Relaxed structures from a DFT study of these cases:
- tetrakis(dimethylamido)molybdenum adsorbed on a full inhibitor layer of bis(dimethylamino)dimethylsilane (bound by SiMe2(NMe2)2 → SiC4H12N* + C2H6N*; 1.1 per nm²) on bare TiN(100)
- the reaction Mo(NMe2)4 → C8H23MoN4* + H* (by C-H scission, on the surface's metal atoms; Mo(NMe2)4 = tetrakis(dimethylamido)molybdenum) at a full inhibitor layer of bis(dimethylamino)dimethylsilane (bound by SiMe2(NMe2)2 → SiC4H12N* + C2H6N*; 1.1 per nm²) on bare TiN(100)
- the reaction [C4H12NSi]* + Mo(NMe2)4 → NMe2* + [C4H12NSi]Mo(NMe2)3* (Mo(NMe2)4 = tetrakis(dimethylamido)molybdenum) at a full inhibitor layer of bis(dimethylamino)dimethylsilane (bound by SiMe2(NMe2)2 → SiC4H12N* + C2H6N*; 1.1 per nm²) on bare TiN(100)
- tetrakis(dimethylamido)molybdenum adsorbed on a full inhibitor layer of bis(dimethylamino)dimethylsilane (bound by SiMe2(NMe2)2 → SiC4H12N* + C2H6N*; 1.1 per nm²), less one molecule per cell, on bare TiN(100)
- the reaction Mo(NMe2)4 → C8H23MoN4* + H* (by C-H scission, on the surface's metal atoms; Mo(NMe2)4 = tetrakis(dimethylamido)molybdenum) at a full inhibitor layer of bis(dimethylamino)dimethylsilane (bound by SiMe2(NMe2)2 → SiC4H12N* + C2H6N*; 1.1 per nm²), less one molecule per cell, on bare TiN(100)
- the reaction [C4H12NSi]* + Mo(NMe2)4 → NMe2* + [C4H12NSi]Mo(NMe2)3* (Mo(NMe2)4 = tetrakis(dimethylamido)molybdenum) at a full inhibitor layer of bis(dimethylamino)dimethylsilane (bound by SiMe2(NMe2)2 → SiC4H12N* + C2H6N*; 1.1 per nm²), less one molecule per cell, on bare TiN(100)

They can include metastable forms and reference structures, such as a clean host or a free molecule. Learned potentials proposed many of the starting structures, and made any amorphous part.

A slab (C14H42MoN86SiTi80), relaxed in r2SCAN+rVV10 with the first 80 atoms held:
224
Lattice="13.3585 0 0 0 13.3585 0 0 0 27.5" pbc="T T F"
N 0 0 6
N 6.679 0 6
Ti 4.676 0.668 6
Ti 11.355 0.668 6
N 2.672 1.336 6
N 9.351 1.336 6
Ti 0.668 2.004 6
Ti 7.347 2.004 6
N 5.343 2.672 6
N 12.023 2.672 6
Ti 3.34 3.34 6
Ti 10.019 3.34 6
N 1.336 4.008 6
N 8.015 4.008 6
Ti 6.011 4.676 6
Ti 12.691 4.676 6
N 4.008 5.343 6
N 10.687 5.343 6
Ti 2.004 6.011 6
Ti 8.683 6.011 6
N 0 6.679 6
N 6.679 6.679 6
Ti 4.676 7.347 6
Ti 11.355 7.347 6
N 2.672 8.015 6
N 9.351 8.015 6
Ti 0.668 8.683 6
Ti 7.347 8.683 6
N 5.343 9.351 6
N 12.023 9.351 6
Ti 3.34 10.019 6
Ti 10.019 10.019 6
N 1.336 10.687 6
N 8.015 10.687 6
Ti 6.011 11.355 6
Ti 12.691 11.355 6
N 4.008 12.023 6
N 10.687 12.023 6
Ti 2.004 12.691 6
Ti 8.683 12.691 6
Ti 0 0 8.112
Ti 6.679 0 8.112
N 4.676 0.668 8.112
N 11.355 0.668 8.112
Ti 2.672 1.336 8.112
Ti 9.351 1.336 8.112
N 0.668 2.004 8.112
N 7.347 2.004 8.112
Ti 5.343 2.672 8.112
Ti 12.023 2.672 8.112
N 3.34 3.34 8.112
N 10.019 3.34 8.112
Ti 1.336 4.008 8.112
Ti 8.015 4.008 8.112
N 6.011 4.676 8.112
N 12.691 4.676 8.112
Ti 4.008 5.343 8.112
Ti 10.687 5.343 8.112
N 2.004 6.011 8.112
N 8.683 6.011 8.112
Ti 0 6.679 8.112
Ti 6.679 6.679 8.112
N 4.676 7.347 8.112
N 11.355 7.347 8.112
Ti 2.672 8.015 8.112
Ti 9.351 8.015 8.112
N 0.668 8.683 8.112
N 7.347 8.683 8.112
Ti 5.343 9.351 8.112
Ti 12.023 9.351 8.112
N 3.34 10.019 8.112
N 10.019 10.019 8.112
Ti 1.336 10.687 8.112
Ti 8.015 10.687 8.112
N 6.011 11.355 8.112
N 12.691 11.355 8.112
Ti 4.008 12.023 8.112
Ti 10.687 12.023 8.112
N 2.004 12.691 8.112
N 8.683 12.691 8.112
N 0.003 0.006 10.239
N 6.674 0 10.239
Ti 4.695 0.661 10.157
Ti 11.366 0.692 10.219
N 2.679 1.336 10.238
N 9.357 1.339 10.231
Ti 0.665 2.031 10.226
Ti 7.352 2.016 10.228
N 5.338 2.664 10.25
Ti 3.32 3.331 10.223
Ti 10.016 3.353 10.22
N 8.019 4.004 10.225
Ti 6.031 4.656 10.223
N 4.004 5.349 10.24
Ti 1.966 5.999 10.231
Ti 8.675 5.986 10.222
N 6.676 6.676 10.235
Ti 11.379 7.324 10.22
Ti 4.679 7.37 10.209
N 2.67 8.013 10.238
N 9.344 8.008 10.236
Ti 0.661 8.665 10.22
Ti 7.307 8.695 10.214
N 12.023 9.348 10.223
Ti 3.378 10.024 10.231
Ti 10.026 10.014 10.213
N 1.345 10.684 10.241
N 8.017 10.683 10.23
Ti 6 11.346 10.232
Ti 12.691 11.351 10.211
N 4.013 12.033 10.249
N 10.686 12.03 10.236
Ti 2.018 12.708 10.236
Ti 8.66 12.695 10.222
N 12.02 2.68 10.267
N 1.334 4.012 10.273
Ti 12.709 4.674 10.309
N 10.693 5.343 10.262
N 0 6.678 10.268
N 5.342 9.351 10.26
Ti 2.617 1.35 12.244
Ti 9.363 1.351 12.219
Ti 5.376 2.732 12.245
Ti 4.005 5.341 12.213
Ti 6.681 6.659 12.228
Ti 2.682 8.035 12.221
Ti 9.344 8.024 12.206
Ti 12.017 9.374 12.216
Ti 1.321 10.706 12.22
Ti 8.022 10.669 12.216
Ti 10.678 12.025 12.221
Ti 13.352 13.332 12.22
N 0.668 1.991 12.336
N 7.348 1.989 12.343
N 3.368 3.33 12.318
N 10.002 3.324 12.279
Ti 10.638 5.343 12.294
N 4.669 7.326 12.326
N 11.33 7.358 12.295
N 0.671 8.717 12.343
N 6.018 11.357 12.337
Ti 3.984 11.955 12.256
Ti 6.805 13.322 12.312
N 11.357 0.665 12.391
Ti 12.02 2.654 12.433
Ti 7.995 4.002 12.409
N 5.993 4.673 12.369
N 12.676 4.7 12.375
N 2.038 6.044 12.358
N 8.685 6.025 12.379
N 7.355 8.674 12.351
N 3.338 10.031 12.378
N 10.017 10.011 12.385
N 12.686 11.356 12.385
N 2.003 12.696 12.401
N 8.71 12.679 12.368
Ti 1.318 4.039 12.495
Ti 13.339 6.701 12.479
Ti 5.37 9.327 12.54
N 4.688 0.691 12.872
H 7.969 3.949 14.192
H 10.08 4.379 14.259
H 2.659 1.882 14.468
N 11.778 3.097 14.538
N 5.354 9.133 14.525
Si 5.113 0.52 14.55
N 1.578 3.69 14.591
Mo 13.05 4.801 14.575
N 13.009 7.017 14.59
H 11.982 8.878 14.564
N 6.809 13.275 14.613
H 0.9 1.706 14.71
H 3.636 4.154 14.676
H 3.267 9.176 14.716
H 8.83 0.422 14.83
H 7.742 1.832 14.801
C 11.004 4.272 14.842
H 1.752 7.127 14.82
H 10.939 7.443 14.762
H 6.282 11.224 14.829
H 2.556 5.534 14.889
H 7.429 9.014 14.865
H 4.069 11.612 14.898
H 8.027 11.58 14.858
C 1.764 2.305 14.971
C 11.907 7.866 15.021
H 5.712 2.919 15.081
C 2.688 4.482 15.126
H 0.899 8.645 15.062
C 7.851 0.806 15.151
C 0.846 7.562 15.239
H 4.022 7.636 15.212
C 4.144 8.738 15.2
C 7.032 11.935 15.168
H 12.394 1.23 15.314
H 6.536 7.554 15.32
C 6.488 8.661 15.289
C 4.017 12.601 15.374
H 2.972 12.921 15.361
H 10.709 1.654 15.616
C 5.186 2.089 15.569
C 11.727 2.059 15.56
H 4.21 2.44 15.888
H 10.728 4.353 15.896
H 1.979 2.171 16.04
H 11.942 8.054 16.1
H 7.847 0.799 16.249
H 2.793 4.39 16.213
H 0.847 7.381 16.321
H 6.434 8.997 16.337
H 4.135 9.064 16.253
H 7.034 11.961 16.266
H 4.315 12.446 16.416
H 5.761 1.864 16.473
H 11.996 2.449 16.548
N 13.211 4.907 16.604
H 11.578 6.233 16.75
H 1.265 3.413 17.076
C 12.287 5.712 17.38
C 0.615 4.13 17.555
H 12.813 6.445 18.013
H 11.704 5.077 18.067
H 13.308 3.57 18.233
H 1.231 4.777 18.201

A slab (C14H42MoN86SiTi80), relaxed in r2SCAN+rVV10 with the first 80 atoms held:
224
Lattice="13.3585 0 0 0 13.3585 0 0 0 27.5" pbc="T T F"
N 0 0 6
N 6.679 0 6
Ti 4.676 0.668 6
Ti 11.355 0.668 6
N 2.672 1.336 6
N 9.351 1.336 6
Ti 0.668 2.004 6
Ti 7.347 2.004 6
N 5.343 2.672 6
N 12.023 2.672 6
Ti 3.34 3.34 6
Ti 10.019 3.34 6
N 1.336 4.008 6
N 8.015 4.008 6
Ti 6.011 4.676 6
Ti 12.691 4.676 6
N 4.008 5.343 6
N 10.687 5.343 6
Ti 2.004 6.011 6
Ti 8.683 6.011 6
N 0 6.679 6
N 6.679 6.679 6
Ti 4.676 7.347 6
Ti 11.355 7.347 6
N 2.672 8.015 6
N 9.351 8.015 6
Ti 0.668 8.683 6
Ti 7.347 8.683 6
N 5.343 9.351 6
N 12.023 9.351 6
Ti 3.34 10.019 6
Ti 10.019 10.019 6
N 1.336 10.687 6
N 8.015 10.687 6
Ti 6.011 11.355 6
Ti 12.691 11.355 6
N 4.008 12.023 6
N 10.687 12.023 6
Ti 2.004 12.691 6
Ti 8.683 12.691 6
Ti 0 0 8.112
Ti 6.679 0 8.112
N 4.676 0.668 8.112
N 11.355 0.668 8.112
Ti 2.672 1.336 8.112
Ti 9.351 1.336 8.112
N 0.668 2.004 8.112
N 7.347 2.004 8.112
Ti 5.343 2.672 8.112
Ti 12.023 2.672 8.112
N 3.34 3.34 8.112
N 10.019 3.34 8.112
Ti 1.336 4.008 8.112
Ti 8.015 4.008 8.112
N 6.011 4.676 8.112
N 12.691 4.676 8.112
Ti 4.008 5.343 8.112
Ti 10.687 5.343 8.112
N 2.004 6.011 8.112
N 8.683 6.011 8.112
Ti 0 6.679 8.112
Ti 6.679 6.679 8.112
N 4.676 7.347 8.112
N 11.355 7.347 8.112
Ti 2.672 8.015 8.112
Ti 9.351 8.015 8.112
N 0.668 8.683 8.112
N 7.347 8.683 8.112
Ti 5.343 9.351 8.112
Ti 12.023 9.351 8.112
N 3.34 10.019 8.112
N 10.019 10.019 8.112
Ti 1.336 10.687 8.112
Ti 8.015 10.687 8.112
N 6.011 11.355 8.112
N 12.691 11.355 8.112
Ti 4.008 12.023 8.112
Ti 10.687 12.023 8.112
N 2.004 12.691 8.112
N 8.683 12.691 8.112
N 0.003 0.006 10.239
N 6.674 0 10.239
Ti 4.695 0.661 10.158
Ti 11.365 0.691 10.219
N 2.679 1.336 10.238
N 9.357 1.339 10.232
Ti 0.665 2.031 10.226
Ti 7.352 2.016 10.228
N 5.338 2.664 10.25
Ti 3.32 3.331 10.224
Ti 10.016 3.352 10.22
N 8.019 4.004 10.225
Ti 6.031 4.656 10.223
N 4.004 5.349 10.24
Ti 1.966 5.999 10.232
Ti 8.675 5.986 10.222
N 6.676 6.676 10.235
Ti 11.38 7.324 10.219
Ti 4.679 7.37 10.209
N 2.67 8.013 10.238
N 9.344 8.008 10.236
Ti 0.661 8.665 10.22
Ti 7.307 8.695 10.214
N 12.023 9.348 10.223
Ti 3.378 10.024 10.231
Ti 10.026 10.014 10.214
N 1.345 10.684 10.241
N 8.017 10.683 10.23
Ti 6.001 11.346 10.232
Ti 12.691 11.351 10.211
N 4.013 12.033 10.249
N 10.686 12.03 10.235
Ti 2.018 12.708 10.237
Ti 8.66 12.696 10.222
N 12.02 2.68 10.267
N 1.334 4.011 10.272
Ti 12.709 4.674 10.307
N 10.693 5.343 10.262
N 0 6.678 10.267
N 5.343 9.351 10.26
Ti 2.618 1.35 12.244
Ti 9.362 1.351 12.22
Ti 5.376 2.733 12.245
Ti 4.005 5.341 12.213
Ti 6.681 6.659 12.228
Ti 2.682 8.035 12.221
Ti 9.344 8.024 12.206
Ti 12.017 9.374 12.216
Ti 1.321 10.706 12.22
Ti 8.022 10.669 12.216
Ti 10.679 12.025 12.221
Ti 13.352 13.333 12.221
N 0.668 1.992 12.335
N 7.347 1.989 12.342
N 3.368 3.33 12.319
N 10.002 3.324 12.279
Ti 10.638 5.343 12.294
N 4.668 7.326 12.327
N 11.33 7.358 12.295
N 0.672 8.717 12.343
N 6.018 11.357 12.337
Ti 3.984 11.955 12.256
Ti 6.805 13.322 12.311
N 11.357 0.665 12.392
Ti 12.019 2.654 12.433
Ti 7.995 4.003 12.409
N 5.993 4.673 12.369
N 12.675 4.699 12.374
N 2.038 6.044 12.358
N 8.685 6.025 12.379
N 7.355 8.674 12.351
N 3.338 10.031 12.378
N 10.017 10.011 12.385
N 12.686 11.356 12.385
N 2.003 12.696 12.401
N 8.71 12.679 12.368
Ti 1.318 4.039 12.492
Ti 13.337 6.7 12.482
Ti 5.37 9.327 12.542
N 4.687 0.69 12.871
H 7.97 3.948 14.192
H 10.079 4.377 14.26
Si 5.114 0.525 14.549
H 2.661 1.888 14.463
N 11.778 3.096 14.539
N 5.357 9.136 14.527
N 1.573 3.69 14.589
Mo 13.048 4.804 14.575
N 13.014 7.023 14.59
H 11.987 8.884 14.561
N 6.809 13.278 14.613
H 0.904 1.702 14.708
H 3.628 4.165 14.68
H 3.27 9.18 14.717
H 8.83 0.421 14.83
H 7.746 1.833 14.8
C 11.004 4.27 14.843
H 1.759 7.14 14.814
H 10.945 7.449 14.762
H 6.278 11.227 14.829
H 2.541 5.539 14.898
H 7.432 9.011 14.86
H 4.066 11.621 14.906
H 8.023 11.58 14.86
C 1.765 2.305 14.967
C 11.913 7.874 15.02
H 5.719 2.926 15.068
C 2.678 4.486 15.13
H 0.9 8.654 15.064
C 7.852 0.807 15.15
C 0.852 7.569 15.238
H 4.026 7.648 15.235
C 4.147 8.75 15.207
C 7.029 11.938 15.169
H 12.408 1.238 15.326
H 6.533 7.565 15.345
C 6.491 8.672 15.294
C 4.016 12.612 15.379
H 2.972 12.933 15.367
H 10.714 1.639 15.603
C 5.19 2.099 15.559
C 11.726 2.058 15.561
H 4.215 2.455 15.876
H 10.729 4.351 15.898
H 1.984 2.172 16.036
H 11.949 8.064 16.098
H 7.849 0.801 16.249
H 2.78 4.389 16.216
H 0.857 7.385 16.319
H 6.443 9.027 16.336
H 4.138 9.091 16.255
H 7.029 11.964 16.268
H 4.315 12.46 16.421
H 5.764 1.878 16.465
H 11.976 2.452 16.552
N 13.21 4.911 16.604
H 11.586 6.249 16.752
H 1.234 3.389 17.07
C 12.295 5.725 17.381
C 0.602 4.121 17.553
H 12.829 6.458 18.008
H 11.71 5.098 18.073
H 13.288 3.576 18.235
H 1.236 4.756 18.194

A slab (C14H42MoN86SiTi80), relaxed in r2SCAN+rVV10 with the first 80 atoms held:
224
Lattice="13.3585 0 0 0 13.3585 0 0 0 27.5" pbc="T T F"
N 0 0 6
N 6.679 0 6
Ti 4.676 0.668 6
Ti 11.355 0.668 6
N 2.672 1.336 6
N 9.351 1.336 6
Ti 0.668 2.004 6
Ti 7.347 2.004 6
N 5.343 2.672 6
N 12.023 2.672 6
Ti 3.34 3.34 6
Ti 10.019 3.34 6
N 1.336 4.008 6
N 8.015 4.008 6
Ti 6.011 4.676 6
Ti 12.691 4.676 6
N 4.008 5.343 6
N 10.687 5.343 6
Ti 2.004 6.011 6
Ti 8.683 6.011 6
N 0 6.679 6
N 6.679 6.679 6
Ti 4.676 7.347 6
Ti 11.355 7.347 6
N 2.672 8.015 6
N 9.351 8.015 6
Ti 0.668 8.683 6
Ti 7.347 8.683 6
N 5.343 9.351 6
N 12.023 9.351 6
Ti 3.34 10.019 6
Ti 10.019 10.019 6
N 1.336 10.687 6
N 8.015 10.687 6
Ti 6.011 11.355 6
Ti 12.691 11.355 6
N 4.008 12.023 6
N 10.687 12.023 6
Ti 2.004 12.691 6
Ti 8.683 12.691 6
Ti 0 0 8.112
Ti 6.679 0 8.112
N 4.676 0.668 8.112
N 11.355 0.668 8.112
Ti 2.672 1.336 8.112
Ti 9.351 1.336 8.112
N 0.668 2.004 8.112
N 7.347 2.004 8.112
Ti 5.343 2.672 8.112
Ti 12.023 2.672 8.112
N 3.34 3.34 8.112
N 10.019 3.34 8.112
Ti 1.336 4.008 8.112
Ti 8.015 4.008 8.112
N 6.011 4.676 8.112
N 12.691 4.676 8.112
Ti 4.008 5.343 8.112
Ti 10.687 5.343 8.112
N 2.004 6.011 8.112
N 8.683 6.011 8.112
Ti 0 6.679 8.112
Ti 6.679 6.679 8.112
N 4.676 7.347 8.112
N 11.355 7.347 8.112
Ti 2.672 8.015 8.112
Ti 9.351 8.015 8.112
N 0.668 8.683 8.112
N 7.347 8.683 8.112
Ti 5.343 9.351 8.112
Ti 12.023 9.351 8.112
N 3.34 10.019 8.112
N 10.019 10.019 8.112
Ti 1.336 10.687 8.112
Ti 8.015 10.687 8.112
N 6.011 11.355 8.112
N 12.691 11.355 8.112
Ti 4.008 12.023 8.112
Ti 10.687 12.023 8.112
N 2.004 12.691 8.112
N 8.683 12.691 8.112
N 13.357 0.003 10.232
Ti 4.695 0.664 10.201
Ti 11.356 0.689 10.215
N 2.672 1.335 10.235
N 9.355 1.347 10.234
Ti 0.64 2.019 10.224
Ti 7.34 1.983 10.23
N 5.345 2.666 10.232
Ti 3.341 3.328 10.228
Ti 10.054 3.363 10.215
N 1.326 4.012 10.236
N 8.019 4.009 10.224
Ti 6.001 4.669 10.215
N 4.001 5.354 10.229
Ti 1.985 6.014 10.211
Ti 8.719 6.041 10.2
N 6.678 6.677 10.232
Ti 11.352 7.323 10.234
Ti 4.676 7.378 10.196
N 2.668 8.018 10.226
Ti 0.653 8.666 10.226
Ti 7.333 8.691 10.231
N 12.015 9.351 10.239
Ti 3.375 10.015 10.222
Ti 10.01 9.983 10.169
N 1.342 10.683 10.232
N 8.022 10.679 10.245
Ti 6.012 11.348 10.247
Ti 12.684 11.363 10.208
N 4.011 12.025 10.233
N 10.68 12.018 10.244
Ti 2.014 12.696 10.219
Ti 8.665 12.684 10.244
N 6.676 13.35 10.242
N 12.022 2.683 10.254
Ti 12.672 4.692 10.265
N 10.69 5.343 10.271
N 0.001 6.678 10.254
N 9.351 8.02 10.257
N 5.348 9.351 10.26
Ti 9.351 1.348 12.216
Ti 2.59 1.352 12.215
Ti 5.353 2.765 12.23
Ti 1.385 4.008 12.217
Ti 8.006 4.01 12.199
Ti 4.002 5.349 12.207
Ti 6.638 6.665 12.212
Ti 2.671 8.033 12.214
Ti 12.112 9.349 12.214
Ti 1.328 10.71 12.211
Ti 7.943 10.695 12.232
Ti 3.982 11.934 12.233
Ti 10.706 12.098 12.226
Ti 0.006 13.342 12.22
Ti 6.798 -0.001 12.318
N 9.988 3.332 12.331
N 2.021 6.013 12.33
N 8.626 6 12.259
N 4.658 7.326 12.325
N 11.375 7.387 12.283
N 11.357 0.664 12.378
N 0.68 2.003 12.358
N 7.346 2.016 12.373
Ti 12.026 2.659 12.407
N 3.339 3.341 12.398
N 6.001 4.683 12.396
Ti 0.02 6.678 12.402
Ti 9.307 7.886 12.421
N 0.681 8.701 12.367
N 7.353 8.665 12.38
N 3.332 10.021 12.367
N 6.008 11.356 12.361
N 12.691 11.358 12.391
N 2.004 12.696 12.381
N 8.707 12.684 12.411
N 12.727 4.667 12.469
Ti 10.696 5.331 12.537
Ti 5.34 9.321 12.536
N 10.034 10.03 12.636
N 4.65 0.682 12.701
H 10.02 9.923 13.662
Si 4.879 0.536 14.408
N 10.132 5.754 14.469
C 9.764 7.209 14.547
N 5.259 9.165 14.532
N 12.074 2.728 14.599
Mo 12.11 4.941 14.65
H 8.073 5.359 14.619
N 0.121 6.585 14.563
N 6.581 0.046 14.668
H 10.009 2.355 14.695
H 9.115 3.921 14.725
H 3.165 9.064 14.66
H 2.218 6.354 14.847
H 12.397 8.377 14.793
H 3.894 11.573 14.755
H 0.016 1.084 14.905
H 7.364 2.003 14.874
H 0.816 2.65 14.919
H 5.165 3.005 14.921
H 1.307 4.865 14.932
H 10.615 7.785 14.917
H 7.33 9.144 14.906
H 6.156 11.331 14.865
C 9.026 4.97 15.01
H 11.026 0.978 15.139
H 7.863 11.788 15.059
H 2.738 12.861 15.133
H 8.514 0.687 15.155
C 10.924 2.072 15.213
C 13.257 2.135 15.221
H 3.536 2.439 15.247
C 1.264 5.94 15.197
H 4.015 7.591 15.208
H 0.752 8.495 15.201
C 4.061 8.698 15.177
C 3.792 12.579 15.187
C 7.48 1.013 15.309
C 4.59 2.156 15.312
H 8.956 7.33 15.28
C 13.228 7.844 15.257
C 6.396 8.771 15.33
C 6.827 12.086 15.27
H 6.497 7.668 15.395
H 8.959 5.017 16.102
H 3.992 9.042 16.223
H 4.067 12.468 16.241
H 13.187 2.135 16.315
H 10.815 2.337 16.275
H 1.218 6.018 16.287
H 12.978 7.675 16.313
H 7.303 1.067 16.391
H 4.853 2.054 16.37
H 6.31 9.136 16.367
H 6.711 12.122 16.362
N 11.842 5.134 16.618
H 10.242 6.492 16.795
H 0.253 4.035 16.994
C 10.886 5.878 17.415
C 12.804 4.533 17.528
H 10.265 5.211 18.034
H 11.413 6.544 18.115
H 12.322 3.788 18.179
H 13.255 5.287 18.191

A slab (C14H42MoN86SiTi80, net moment 1 μB), relaxed in r2SCAN+rVV10 with the first 80 atoms held:
224
Lattice="13.3585 0 0 0 13.3585 0 0 0 27.5" pbc="T T F"
N 0 0 6
N 6.679 0 6
Ti 4.676 0.668 6
Ti 11.355 0.668 6
N 2.672 1.336 6
N 9.351 1.336 6
Ti 0.668 2.004 6
Ti 7.347 2.004 6
N 5.343 2.672 6
N 12.023 2.672 6
Ti 3.34 3.34 6
Ti 10.019 3.34 6
N 1.336 4.008 6
N 8.015 4.008 6
Ti 6.011 4.676 6
Ti 12.691 4.676 6
N 4.008 5.343 6
N 10.687 5.343 6
Ti 2.004 6.011 6
Ti 8.683 6.011 6
N 0 6.679 6
N 6.679 6.679 6
Ti 4.676 7.347 6
Ti 11.355 7.347 6
N 2.672 8.015 6
N 9.351 8.015 6
Ti 0.668 8.683 6
Ti 7.347 8.683 6
N 5.343 9.351 6
N 12.023 9.351 6
Ti 3.34 10.019 6
Ti 10.019 10.019 6
N 1.336 10.687 6
N 8.015 10.687 6
Ti 6.011 11.355 6
Ti 12.691 11.355 6
N 4.008 12.023 6
N 10.687 12.023 6
Ti 2.004 12.691 6
Ti 8.683 12.691 6
Ti 0 0 8.112
Ti 6.679 0 8.112
N 4.676 0.668 8.112
N 11.355 0.668 8.112
Ti 2.672 1.336 8.112
Ti 9.351 1.336 8.112
N 0.668 2.004 8.112
N 7.347 2.004 8.112
Ti 5.343 2.672 8.112
Ti 12.023 2.672 8.112
N 3.34 3.34 8.112
N 10.019 3.34 8.112
Ti 1.336 4.008 8.112
Ti 8.015 4.008 8.112
N 6.011 4.676 8.112
N 12.691 4.676 8.112
Ti 4.008 5.343 8.112
Ti 10.687 5.343 8.112
N 2.004 6.011 8.112
N 8.683 6.011 8.112
Ti 0 6.679 8.112
Ti 6.679 6.679 8.112
N 4.676 7.347 8.112
N 11.355 7.347 8.112
Ti 2.672 8.015 8.112
Ti 9.351 8.015 8.112
N 0.668 8.683 8.112
N 7.347 8.683 8.112
Ti 5.343 9.351 8.112
Ti 12.023 9.351 8.112
N 3.34 10.019 8.112
N 10.019 10.019 8.112
Ti 1.336 10.687 8.112
Ti 8.015 10.687 8.112
N 6.011 11.355 8.112
N 12.691 11.355 8.112
Ti 4.008 12.023 8.112
Ti 10.687 12.023 8.112
N 2.004 12.691 8.112
N 8.683 12.691 8.112
N 13.357 0.003 10.232
Ti 4.696 0.663 10.204
Ti 11.355 0.688 10.215
N 2.671 1.335 10.234
N 9.354 1.346 10.234
Ti 0.639 2.019 10.221
Ti 7.34 1.981 10.229
N 5.345 2.666 10.232
Ti 3.34 3.328 10.228
Ti 10.054 3.358 10.214
N 1.325 4.013 10.24
N 8.019 4.009 10.226
Ti 6 4.668 10.217
N 4.001 5.353 10.231
Ti 1.986 6.015 10.21
Ti 8.712 6.044 10.199
N 6.677 6.676 10.233
Ti 11.355 7.327 10.229
Ti 4.677 7.377 10.197
N 2.668 8.018 10.227
Ti 0.654 8.667 10.224
Ti 7.332 8.691 10.231
N 12.016 9.351 10.238
Ti 3.375 10.015 10.221
Ti 10.012 9.982 10.172
N 1.343 10.683 10.233
N 8.023 10.679 10.245
Ti 6.012 11.348 10.246
Ti 12.685 11.361 10.212
N 4.012 12.025 10.234
N 10.681 12.017 10.244
Ti 2.014 12.697 10.219
Ti 8.665 12.685 10.244
N 6.677 13.349 10.243
N 12.021 2.68 10.254
Ti 12.672 4.691 10.305
N 10.687 5.344 10.258
N 0.003 6.679 10.252
N 9.353 8.02 10.26
N 5.348 9.351 10.26
Ti 9.351 1.35 12.218
Ti 2.59 1.351 12.214
Ti 5.354 2.765 12.23
Ti 1.386 4.009 12.222
Ti 8.005 4.011 12.202
Ti 4.003 5.349 12.209
Ti 6.641 6.663 12.214
Ti 2.67 8.034 12.215
Ti 12.114 9.348 12.214
Ti 1.329 10.712 12.212
Ti 7.944 10.692 12.233
Ti 3.982 11.933 12.234
Ti 10.706 12.094 12.225
Ti 0.005 13.342 12.22
N 9.992 3.333 12.34
N 2.02 6.013 12.336
N 8.623 5.998 12.261
N 4.658 7.325 12.325
N 11.385 7.38 12.282
Ti 6.799 13.355 12.32
N 11.358 0.66 12.372
N 0.68 2.004 12.353
N 7.346 2.015 12.373
Ti 12.021 2.666 12.428
N 3.34 3.34 12.398
N 6.001 4.682 12.397
N 12.719 4.668 12.444
Ti 0.015 6.678 12.413
Ti 9.306 7.887 12.426
N 0.683 8.704 12.361
N 7.354 8.663 12.38
N 3.332 10.019 12.368
N 6.008 11.355 12.36
N 12.691 11.358 12.391
N 2.005 12.697 12.38
N 8.707 12.684 12.41
Ti 10.684 5.333 12.461
Ti 5.34 9.32 12.537
N 10.033 10.026 12.64
N 4.651 0.681 12.696
H 10.026 9.924 13.666
Si 4.877 0.537 14.405
N 10.195 5.742 14.446
C 9.803 7.189 14.532
N 5.267 9.158 14.53
N 12.07 2.673 14.619
Mo 12.171 4.925 14.598
H 8.153 5.272 14.616
N 0.079 6.661 14.581
N 6.577 0.042 14.666
H 10.009 2.273 14.703
H 3.172 9.058 14.66
H 3.881 11.578 14.749
H 0 1 14.848
H 9.257 3.889 14.817
H 12.387 8.473 14.788
H 7.371 1.997 14.874
H 0.815 2.56 14.925
H 5.172 3.006 14.915
H 2.175 6.397 14.878
H 10.644 7.779 14.9
H 7.338 9.143 14.906
H 6.148 11.327 14.862
H 1.243 4.924 14.954
C 9.122 4.947 15.032
H 7.854 11.782 15.064
H 2.731 12.871 15.13
H 8.507 0.673 15.175
H 11.036 0.916 15.176
C 10.925 2.01 15.231
C 13.252 2.041 15.204
H 3.54 2.448 15.238
C 1.21 6.003 15.221
H 4.022 7.586 15.209
H 0.73 8.558 15.245
C 4.067 8.694 15.177
C 3.784 12.584 15.182
C 7.474 1.007 15.314
C 4.593 2.16 15.304
H 8.997 7.289 15.272
C 13.195 7.92 15.271
C 6.405 8.769 15.329
C 6.817 12.082 15.269
H 6.507 7.666 15.396
H 9.053 5.071 16.118
H 4 9.039 16.223
H 4.06 12.471 16.236
H 13.186 1.995 16.297
H 10.803 2.293 16.287
H 1.15 6.073 16.312
H 12.912 7.751 16.318
H 7.286 1.067 16.394
H 4.854 2.057 16.362
H 6.317 9.136 16.365
H 6.696 12.118 16.361
N 11.977 5.07 16.618
H 10.464 6.52 16.798
H 0.328 3.879 16.964
C 11.078 5.872 17.418
C 12.877 4.367 17.506
H 10.415 5.249 18.044
H 12.355 3.592 18.094
H 11.641 6.51 18.118
H 13.339 5.051 18.236
